Relaxed crystal structures

LiFe6Ge6 (P6/mmm), relaxed in r2SCAN:
{"group": "P6/mmm", "cell": {"a": 5.023, "c": 8.08}, "sites": [["Li", "1a", 0, 0, 0], ["Fe", "6i", 0.5, 0, 0.2496], ["Ge", "2c", "1/3", "2/3", 0], ["Ge", "2d", "1/3", "2/3", 0.5], ["Ge", "2e", 0, 0, 0.3385]]}

LiMn6Ge4Si2 (P6/mmm), relaxed in r2SCAN:
{"group": "P6/mmm", "cell": {"a": 5.113, "c": 7.939}, "sites": [["Li", "1a", 0, 0, 0], ["Mn", "6i", 0.5, 0, 0.2441], ["Si", "2c", "1/3", "2/3", 0], ["Ge", "2d", "1/3", "2/3", 0.5], ["Ge", "2e", 0, 0, 0.3286]]}

LiFe6Zn2Ge4 (P6/mmm), relaxed in r2SCAN:
{"group": "P6/mmm", "cell": {"a": 4.972, "c": 8.436}, "sites": [["Li", "1a", 0, 0, 0], ["Fe", "6i", 0.5, 0, 0.255], ["Zn", "2c", "1/3", "2/3", 0], ["Ge", "2d", "1/3", "2/3", 0.5], ["Ge", "2e", 0, 0, 0.2982]]}

ScMn6Ga2Ge4 (P6/mmm), relaxed in r2SCAN:
{"group": "P6/mmm", "cell": {"a": 5.133, "c": 8.2}, "sites": [["Sc", "1a", 0, 0, 0], ["Mn", "6i", 0.5, 0, 0.2537], ["Ga", "2c", "1/3", "2/3", 0], ["Ge", "2d", "1/3", "2/3", 0.5], ["Ge", "2e", 0, 0, 0.3351]]}

TiMn6Ga2Ge4 (P6/mmm), relaxed in r2SCAN:
{"group": "P6/mmm", "cell": {"a": 5.07, "c": 8.201}, "sites": [["Ti", "1a", 0, 0, 0], ["Mn", "6i", 0.5, 0, 0.2528], ["Ga", "2c", "1/3", "2/3", 0], ["Ge", "2d", "1/3", "2/3", 0.5], ["Ge", "2e", 0, 0, 0.3273]]}

HfMn6Ga2Ge4 (P6/mmm), relaxed in r2SCAN:
{"group": "P6/mmm", "cell": {"a": 5.094, "c": 8.188}, "sites": [["Hf", "1a", 0, 0, 0], ["Mn", "6i", 0.5, 0, 0.2525], ["Ga", "2c", "1/3", "2/3", 0], ["Ge", "2d", "1/3", "2/3", 0.5], ["Ge", "2e", 0, 0, 0.3361]]}

NbMn6Ga2Ge4 (P6/mmm), relaxed in r2SCAN:
{"group": "P6/mmm", "cell": {"a": 5.065, "c": 8.227}, "sites": [["Nb", "1a", 0, 0, 0], ["Mn", "6i", 0.5, 0, 0.2525], ["Ga", "2c", "1/3", "2/3", 0], ["Ge", "2d", "1/3", "2/3", 0.5], ["Ge", "2e", 0, 0, 0.3232]]}

NbMn6Al2Ge4 (P6/mmm), relaxed in r2SCAN:
{"group": "P6/mmm", "cell": {"a": 5.054, "c": 8.286}, "sites": [["Nb", "1a", 0, 0, 0], ["Mn", "6i", 0.5, 0, 0.2536], ["Al", "2c", "1/3", "2/3", 0], ["Ge", "2d", "1/3", "2/3", 0.5], ["Ge", "2e", 0, 0, 0.3193]]}

ScMn6Al2Ge4 (P6/mmm), relaxed in r2SCAN:
{"group": "P6/mmm", "cell": {"a": 5.193, "c": 8.279}, "sites": [["Sc", "1a", 0, 0, 0], ["Mn", "6i", 0.5, 0, 0.2536], ["Al", "2c", "1/3", "2/3", 0], ["Ge", "2d", "1/3", "2/3", 0.5], ["Ge", "2e", 0, 0, 0.3393]]}

ZrMn6Ga2Ge4 (P6/mmm), relaxed in r2SCAN:
{"group": "P6/mmm", "cell": {"a": 5.106, "c": 8.211}, "sites": [["Zr", "1a", 0, 0, 0], ["Mn", "6i", 0.5, 0, 0.2532], ["Ga", "2c", "1/3", "2/3", 0], ["Ge", "2d", "1/3", "2/3", 0.5], ["Ge", "2e", 0, 0, 0.3369]]}
